Relaxed crystal structures

Sb (R-3m), relaxed in optB86b-vdW:
{"group": "R-3m", "cell": {"a": 4.359, "c": 11.307}, "sites": [["Sb", "6c", 0, 0, 0.2337]]}

K3Sb (P63/mmc), relaxed in optB86b-vdW:
{"group": "P6_3/mmc", "cell": {"a": 6.016, "c": 10.662}, "sites": [["K", "2b", 0, 0, 0.25], ["K", "4f", "1/3", "2/3", 0.5823], ["Sb", "2c", "1/3", "2/3", 0.25]]}

KHgSb (P63/mmc), relaxed in optB86b-vdW:
{"group": "P6_3/mmc", "cell": {"a": 4.864, "c": 9.929}, "sites": [["K", "2a", 0, 0, 0], ["Hg", "2d", "1/3", "2/3", 0.75], ["Sb", "2c", "1/3", "2/3", 0.25]]}

RbHgSb (P63/mmc), relaxed in optB86b-vdW:
{"group": "P6_3/mmc", "cell": {"a": 4.882, "c": 10.654}, "sites": [["Rb", "2a", 0, 0, 0], ["Hg", "2d", "1/3", "2/3", 0.75], ["Sb", "2c", "1/3", "2/3", 0.25]]}

CsHgSb (P63/mmc), relaxed in optB86b-vdW:
{"group": "P6_3/mmc", "cell": {"a": 4.903, "c": 11.486}, "sites": [["Cs", "2a", 0, 0, 0], ["Hg", "2d", "1/3", "2/3", 0.75], ["Sb", "2c", "1/3", "2/3", 0.25]]}

CsHgSb (P63/mmc), relaxed in r2SCAN:
{"group": "P6_3/mmc", "cell": {"a": 4.889, "c": 11.802}, "sites": [["Cs", "2a", 0, 0, 0], ["Hg", "2d", "1/3", "2/3", 0.75], ["Sb", "2c", "1/3", "2/3", 0.25]]}

CsZnSb (P63/mmc), relaxed in optB86b-vdW:
{"group": "P6_3/mmc", "cell": {"a": 4.575, "c": 11.868}, "sites": [["Cs", "2a", 0, 0, 0], ["Zn", "2d", "1/3", "2/3", 0.75], ["Sb", "2c", "1/3", "2/3", 0.25]]}

BaAuSb (P63/mmc), relaxed in optB86b-vdW:
{"group": "P6_3/mmc", "cell": {"a": 4.802, "c": 9.191}, "sites": [["Ba", "2a", 0, 0, 0], ["Au", "2d", "1/3", "2/3", 0.75], ["Sb", "2c", "1/3", "2/3", 0.25]]}

Ca2Sb (I4/mmm), relaxed in optB86b-vdW:
{"group": "I4/mmm", "cell": {"a": 4.718, "c": 16.584}, "sites": [["Ca", "4c", 0, 0.5, 0], ["Ca", "4e", 0, 0, 0.3252], ["Sb", "4e", 0, 0, 0.1359]]}

FrHgSb (P63/mmc), relaxed in optB86b-vdW:
{"group": "P6_3/mmc", "cell": {"a": 4.912, "c": 11.826}, "sites": [["Fr", "2a", 0, 0, 0], ["Hg", "2d", "1/3", "2/3", 0.75], ["Sb", "2c", "1/3", "2/3", 0.25]]}

CsHgSb (P4/nmm), relaxed in optB86b-vdW:
{"group": "P4/nmm", "origin": 2, "cell": {"a": 5.116, "c": 8.471}, "sites": [["Hg", "2a", 0.75, 0.25, 0], ["Sb", "2c", 0.25, 0.25, 0.1872], ["Cs", "2c", 0.25, 0.25, 0.6681]]}

CsHgSb (P-6m2), relaxed in optB86b-vdW:
{"group": "P-6m2", "cell": {"a": 4.89, "c": 5.774}, "sites": [["Cs", "1a", 0, 0, 0], ["Hg", "1d", "1/3", "2/3", 0.5], ["Sb", "1f", "2/3", "1/3", 0.5]]}
